Relaxed crystal structures

BaAl4S7 (Pmn21), relaxed in r2SCAN:
{"group": "Pmn2_1", "cell": {"a": 14.908, "b": 6.253, "c": 5.924}, "sites": [["Ba", "2a", 0, 0.1566, 0], ["Al", "4b", 0.1194, 0.6711, 0.4009], ["Al", "4b", 0.2479, 0.1848, 0.4179], ["S", "2a", 0, 0.856, 0.5152], ["S", "4b", 0.1168, 0.3283, 0.5058], ["S", "4b", 0.1193, 0.6939, 0.0232], ["S", "4b", 0.2511, 0.1672, 0.0286]]}

AlSI (Pca21), relaxed in r2SCAN:
{"group": "Pca2_1", "cell": {"a": 6.629, "b": 9.697, "c": 6.08}, "sites": [["Al", "4a", 0.0876, 0.1069, 0], ["S", "4a", 0.0881, 0.0806, 0.3752], ["I", "4a", 0.0238, 0.6604, 0.3897]]}

AlSI (P21/m), relaxed in r2SCAN:
{"group": "P2_1/m", "cell": {"a": 5.249, "b": 3.841, "c": 9.737, "beta": 92.42}, "sites": [["Al", "2e", 0.0194, 0.25, 0.1251], ["S", "2e", 0.2208, 0.25, 0.9184], ["I", "2e", 0.2732, 0.25, 0.3438]]}

MgAl10O16 (R3m), relaxed in r2SCAN:
{"group": "R3m", "cell": {"a": 5.659, "c": 27.115}, "sites": [["Mg", "3a", 0, 0, 0.0002], ["Al", "3a", 0, 0, 0.1186], ["Al", "3a", 0, 0, 0.3121], ["Al", "3a", 0, 0, 0.5], ["Al", "3a", 0, 0, 0.6207], ["Al", "9b", 0.1613, 0.8387, 0.8894], ["Al", "9b", 0.168, 0.832, 0.3964], ["O", "3a", 0, 0, 0.1873], ["O", "3a", 0, 0, 0.4343], ["O", "3a", 0, 0, 0.6873], ["O", "3a", 0, 0, 0.9275], ["O", "9b", 0.1542, 0.8458, 0.2675], ["O", "9b", 0.1654, 0.8346, 0.7625], ["O", "9b", 0.1659, 0.8341, 0.5236], ["O", "9b", 0.1871, 0.8129, 0.0214]]}

AlSiCN (P3m1), relaxed in r2SCAN:
{"group": "P3m1", "cell": {"a": 3.091, "c": 5.022}, "sites": [["Al", "1a", 0, 0, 0], ["Si", "1b", "1/3", "2/3", 0.4894], ["C", "1a", 0, 0, 0.6011], ["N", "1b", "1/3", "2/3", 0.1293]]}

SrAl2O4 (P21), relaxed in r2SCAN:
{"group": "P2_1", "cell": {"a": 5.164, "b": 8.808, "c": 8.445, "beta": 93.5}, "sites": [["Sr", "2a", 0.199, 0, 0.0303], ["Sr", "2a", 0.2516, 0.9929, 0.4898], ["Al", "2a", 0.2, 0.323, 0.32], ["Al", "2a", 0.2222, 0.3247, 0.7082], ["Al", "2a", 0.2713, 0.6547, 0.2], ["Al", "2a", 0.2883, 0.662, 0.8099], ["O", "2a", 0.0623, 0.1985, 0.8287], ["O", "2a", 0.0979, 0.8276, 0.7941], ["O", "2a", 0.1016, 0.5093, 0.7322], ["O", "2a", 0.1181, 0.275, 0.5131], ["O", "2a", 0.3439, 0.5027, 0.3282], ["O", "2a", 0.3541, 0.6064, 0.0082], ["O", "2a", 0.4083, 0.1769, 0.2687], ["O", "2a", 0.4369, 0.8218, 0.2639]]}
